Relaxed structures from a DFT study of ZrCl4 adsorbed on bare rutile TiO2(110)

They can include metastable forms and reference structures, such as a clean host or a free molecule. Learned potentials proposed many of the starting structures, and made any amorphous part.

A slab (Cl4H12O78Ti36Zr), relaxed in r2SCAN+rVV10 with the first 54 atoms held:
131
Lattice="10.9719 0 0 3.3121 10.4601 0 0 0 31" pbc="T T F"
H 0.693 0.504 5
H 3.074 2.247 5
H 5.455 3.991 5
H 7.835 5.734 5
H 10.216 7.477 5
H 12.597 9.221 5
H 6.201 1.511 5.433
O 2.484 1.582 5.391
O 4.865 3.325 5.391
H 8.581 3.255 5.433
H 10.962 4.998 5.433
O 7.245 5.068 5.391
H 2.371 6.741 5.433
O 9.626 6.812 5.391
H 4.751 8.485 5.433
O 12.007 8.555 5.391
H 7.132 10.228 5.433
O 3.415 10.299 5.391
O 6.676 0.872 6.001
O 9.057 2.615 6.001
O 11.438 4.358 6.001
O 2.846 6.102 6.001
O 5.227 7.845 6.001
O 7.608 9.588 6.001
Ti 0 0 7.27
Ti 5.486 0 7.27
O 9.032 0.152 7.27
O 4.321 1.591 7.27
Ti 2.381 1.743 7.27
Ti 7.867 1.743 7.27
O 11.413 1.895 7.27
O 6.701 3.335 7.27
Ti 4.761 3.487 7.27
Ti 10.247 3.487 7.27
O 2.821 3.639 7.27
O 9.082 5.078 7.27
Ti 1.656 5.23 7.27
Ti 7.142 5.23 7.27
O 5.202 5.382 7.27
O 11.463 6.821 7.27
Ti 4.037 6.973 7.27
Ti 9.523 6.973 7.27
O 7.583 7.125 7.27
O 2.871 8.565 7.27
Ti 6.417 8.717 7.27
Ti 11.903 8.717 7.27
O 9.963 8.869 7.27
O 5.252 10.308 7.27
O 6.676 0.872 8.538
O 9.057 2.615 8.538
O 11.438 4.358 8.538
O 2.846 6.102 8.538
O 5.227 7.845 8.538
O 7.608 9.588 8.538
O 2.391 1.714 9.296
O 4.791 3.471 9.297
O 7.164 5.208 9.297
O 9.563 6.966 9.296
O 11.941 8.717 9.321
O 3.316 10.435 9.322
Ti 3.586 2.557 10.433
Ti 8.402 6.079 10.433
Ti 1.149 0.825 10.495
O 11.019 2.444 10.548
O 2.438 4.188 10.509
Ti 5.976 4.343 10.474
O 4.816 5.92 10.521
Ti 2.847 6.071 10.549
O 7.185 7.665 10.509
Ti 5.27 7.839 10.55
Ti 10.786 7.884 10.495
O 9.57 9.418 10.548
O 8.635 0.705 10.575
O 4.735 1.017 10.565
O 7.124 2.769 10.563
O 9.515 4.518 10.564
O 11.893 6.249 10.559
O 3.301 7.988 10.567
Ti 13.124 9.564 10.63
O 5.678 9.732 10.558
Ti 6.701 0.859 10.685
Ti 9.073 2.592 10.686
Ti 11.469 4.332 10.696
Ti 7.633 9.559 10.696
O 2.398 1.778 11.819
O 4.778 3.467 11.835
O 7.169 5.218 11.835
O 9.498 6.977 11.819
O 0.027 0.008 11.869
O 11.901 8.703 11.869
O 6.678 0.861 12.539
O 9.077 2.618 12.539
O 11.501 4.322 12.541
O 2.868 6.03 12.481
O 5.3 7.81 12.481
O 7.634 9.524 12.541
Ti 2.399 1.733 13.606
Ti 4.783 3.457 13.631
Ti 7.176 5.21 13.631
Ti 4.101 6.896 13.573
Ti 9.539 6.963 13.606
O 11.426 6.777 13.792
O 2.887 8.556 13.789
Ti 11.927 8.681 13.843
O 5.318 10.339 13.793
Ti 3.351 10.437 13.845
O 9.082 0.097 13.923
O 4.318 1.61 13.935
O 11.486 1.865 13.935
O 9.077 5.095 13.935
O 5.235 5.35 13.854
O 9.982 8.799 13.936
Ti 7.889 1.725 14.015
O 6.686 3.368 13.987
Ti 10.255 3.462 14.012
O 2.893 3.614 13.979
Ti 1.653 5.197 14.015
O 7.596 7.058 13.98
Ti 6.461 8.719 14.015
Ti 8.832 10.452 14.012
O 2.878 6.248 15.038
O 5.089 7.867 15.04
O 6.704 0.839 15.075
O 9.091 2.588 15.075
O 11.464 4.371 15.082
O 7.599 9.575 15.082
Cl 12.007 8.338 16.243
Cl 3.655 10.258 16.242
Zr 3.593 7.592 16.483
Cl 4.945 5.735 17.198
Cl 3.227 8.101 18.765

A slab (Cl4H12O78Ti36Zr), relaxed in r2SCAN+rVV10 with the first 54 atoms held:
131
Lattice="10.9719 0 0 3.3121 10.4601 0 0 0 31" pbc="T T F"
H 0.693 0.504 5
H 3.074 2.247 5
H 5.455 3.991 5
H 7.835 5.734 5
H 10.216 7.477 5
H 12.597 9.221 5
H 6.201 1.511 5.433
O 2.484 1.582 5.391
O 4.865 3.325 5.391
H 8.581 3.255 5.433
H 10.962 4.998 5.433
O 7.245 5.068 5.391
H 2.371 6.741 5.433
O 9.626 6.812 5.391
H 4.751 8.485 5.433
O 12.007 8.555 5.391
H 7.132 10.228 5.433
O 3.415 10.299 5.391
O 6.676 0.872 6.001
O 9.057 2.615 6.001
O 11.438 4.358 6.001
O 2.846 6.102 6.001
O 5.227 7.845 6.001
O 7.608 9.588 6.001
Ti 0 0 7.27
Ti 5.486 0 7.27
O 9.032 0.152 7.27
O 4.321 1.591 7.27
Ti 2.381 1.743 7.27
Ti 7.867 1.743 7.27
O 11.413 1.895 7.27
O 6.701 3.335 7.27
Ti 4.761 3.487 7.27
Ti 10.247 3.487 7.27
O 2.821 3.639 7.27
O 9.082 5.078 7.27
Ti 1.656 5.23 7.27
Ti 7.142 5.23 7.27
O 5.202 5.382 7.27
O 11.463 6.821 7.27
Ti 4.037 6.973 7.27
Ti 9.523 6.973 7.27
O 7.583 7.125 7.27
O 2.871 8.565 7.27
Ti 6.417 8.717 7.27
Ti 11.903 8.717 7.27
O 9.963 8.869 7.27
O 5.252 10.308 7.27
O 6.676 0.872 8.538
O 9.057 2.615 8.538
O 11.438 4.358 8.538
O 2.846 6.102 8.538
O 5.227 7.845 8.538
O 7.608 9.588 8.538
O 2.398 1.722 9.299
O 4.798 3.486 9.304
O 7.159 5.223 9.323
O 9.527 6.949 9.304
O 11.933 8.706 9.299
O 3.338 10.44 9.314
Ti 3.621 2.611 10.422
Ti 10.72 7.808 10.422
O 8.64 0.686 10.524
Ti 1.222 0.847 10.486
O 4.746 1.028 10.549
O 11.032 2.437 10.525
O 2.429 4.183 10.526
O 11.881 6.253 10.549
O 9.573 9.415 10.526
Ti 13.123 9.564 10.486
Ti 6.692 0.847 10.601
Ti 9.085 2.589 10.642
O 7.117 2.762 10.554
Ti 11.467 4.343 10.6
Ti 6.021 4.364 10.551
O 9.513 4.516 10.554
O 4.805 5.93 10.565
Ti 8.322 6.051 10.55
O 7.19 7.677 10.565
O 3.291 7.997 10.571
O 5.676 9.744 10.571
Ti 2.873 6.083 10.69
Ti 5.25 7.824 10.696
Ti 7.629 9.565 10.69
O 2.409 1.733 11.836
O 4.74 3.488 11.831
O 9.541 7.003 11.831
O 11.917 8.697 11.837
O 7.159 5.22 11.876
O 3.33 10.448 11.867
O 6.699 0.832 12.495
O 9.094 2.574 12.474
O 11.479 4.333 12.495
O 2.854 6.075 12.542
O 5.241 7.836 12.547
O 7.641 9.581 12.542
Ti 2.412 1.718 13.628
Ti 4.764 3.492 13.623
Ti 9.527 6.981 13.623
Ti 11.929 8.687 13.628
Ti 0.005 0.006 13.687
Ti 7.816 1.664 13.83
O 6.675 3.309 13.809
Ti 10.348 3.519 13.827
O 9.125 5.103 13.808
O 9.062 0.109 13.902
O 4.317 1.617 13.945
O 11.455 1.862 13.899
Ti 7.196 5.167 13.898
O 11.45 6.84 13.946
O 2.854 3.579 13.964
Ti 1.696 5.233 14.016
O 5.248 5.32 13.963
Ti 4.064 6.965 14.026
O 7.639 7.071 13.962
O 2.857 8.592 13.973
Ti 6.427 8.696 14.026
O 10.021 8.828 13.964
O 5.241 10.338 13.974
Ti 8.793 10.431 14.016
O 6.726 0.892 15.028
O 9.031 2.662 15.018
O 11.413 4.323 15.028
O 2.864 6.085 15.087
O 5.251 7.824 15.09
O 7.629 9.574 15.087
Cl 7.416 4.869 16.314
Cl 10.427 0.766 16.905
Zr 8.998 2.72 17.02
Cl 7.222 1.88 18.273
Cl 10.329 4.163 18.274

A slab (Cl4H12O78Ti36Zr), relaxed in r2SCAN+rVV10 with the first 54 atoms held:
131
Lattice="10.9719 0 0 3.3121 10.4601 0 0 0 31" pbc="T T F"
H 0.693 0.504 5
H 3.074 2.247 5
H 5.455 3.991 5
H 7.835 5.734 5
H 10.216 7.477 5
H 12.597 9.221 5
H 6.201 1.511 5.433
O 2.484 1.582 5.391
O 4.865 3.325 5.391
H 8.581 3.255 5.433
H 10.962 4.998 5.433
O 7.245 5.068 5.391
H 2.371 6.741 5.433
O 9.626 6.812 5.391
H 4.751 8.485 5.433
O 12.007 8.555 5.391
H 7.132 10.228 5.433
O 3.415 10.299 5.391
O 6.676 0.872 6.001
O 9.057 2.615 6.001
O 11.438 4.358 6.001
O 2.846 6.102 6.001
O 5.227 7.845 6.001
O 7.608 9.588 6.001
Ti 0 0 7.27
Ti 5.486 0 7.27
O 9.032 0.152 7.27
O 4.321 1.591 7.27
Ti 2.381 1.743 7.27
Ti 7.867 1.743 7.27
O 11.413 1.895 7.27
O 6.701 3.335 7.27
Ti 4.761 3.487 7.27
Ti 10.247 3.487 7.27
O 2.821 3.639 7.27
O 9.082 5.078 7.27
Ti 1.656 5.23 7.27
Ti 7.142 5.23 7.27
O 5.202 5.382 7.27
O 11.463 6.821 7.27
Ti 4.037 6.973 7.27
Ti 9.523 6.973 7.27
O 7.583 7.125 7.27
O 2.871 8.565 7.27
Ti 6.417 8.717 7.27
Ti 11.903 8.717 7.27
O 9.963 8.869 7.27
O 5.252 10.308 7.27
O 6.676 0.872 8.538
O 9.057 2.615 8.538
O 11.438 4.358 8.538
O 2.846 6.102 8.538
O 5.227 7.845 8.538
O 7.608 9.588 8.538
O 2.389 1.724 9.311
O 4.779 3.482 9.297
O 7.161 5.229 9.303
O 9.524 6.958 9.29
O 11.936 8.722 9.29
O 3.342 10.456 9.321
Ti 3.605 2.612 10.423
Ti 10.692 7.85 10.385
O 8.64 0.705 10.538
O 11.015 2.447 10.536
Ti 9.055 2.582 10.537
O 7.134 2.764 10.535
O 2.42 4.191 10.537
Ti 11.457 4.378 10.537
O 11.876 6.249 10.524
O 9.574 9.427 10.542
Ti 13.154 9.585 10.485
Ti 1.216 0.885 10.567
O 4.746 1.03 10.562
Ti 6.01 4.409 10.552
O 9.511 4.511 10.552
O 4.788 5.931 10.559
Ti 8.285 6.051 10.58
O 7.185 7.687 10.559
O 3.287 8 10.566
O 5.673 9.744 10.579
Ti 6.682 0.874 10.686
Ti 2.855 6.092 10.688
Ti 5.245 7.842 10.678
Ti 7.614 9.581 10.673
O 4.788 3.468 11.816
O 7.147 5.228 11.833
O 9.55 6.993 11.819
O 11.908 8.682 11.816
O 2.389 1.747 11.872
O 3.317 10.458 11.876
O 6.71 0.886 12.543
O 9.046 2.594 12.484
O 11.467 4.373 12.488
O 2.813 6.088 12.545
O 5.226 7.822 12.534
O 7.646 9.585 12.534
Ti 10.168 3.598 13.543
Ti 4.799 3.475 13.596
Ti 9.517 6.998 13.601
Ti 11.912 8.693 13.593
Ti 2.428 1.745 13.733
O 9.022 0.094 13.843
O 2.885 3.639 13.841
O 9.087 5.109 13.843
Ti 3.325 10.423 13.755
O 4.343 1.63 13.908
O 6.712 3.349 13.928
O 5.218 5.332 13.928
O 7.638 7.108 13.926
O 2.836 8.56 13.913
O 10.004 8.828 13.942
O 5.241 10.33 13.889
Ti 7.855 1.692 14.002
O 11.43 1.876 13.951
Ti 1.706 5.241 14.01
O 11.425 6.819 13.962
Ti 4.062 6.982 13.999
Ti 6.427 8.717 13.994
Ti 8.796 10.435 14.004
Ti 7.114 5.238 14.141
O 6.713 0.867 15.081
O 9.223 2.598 15.057
O 11.41 4.2 15.066
O 2.849 6.074 15.081
O 5.234 7.84 15.063
O 7.611 9.598 15.069
Zr 10.943 2.545 16.168
Cl 10.723 0.037 16.313
Cl 2.422 2 16.313
Cl 7.233 5.213 16.347
Cl 10.391 3.292 18.312
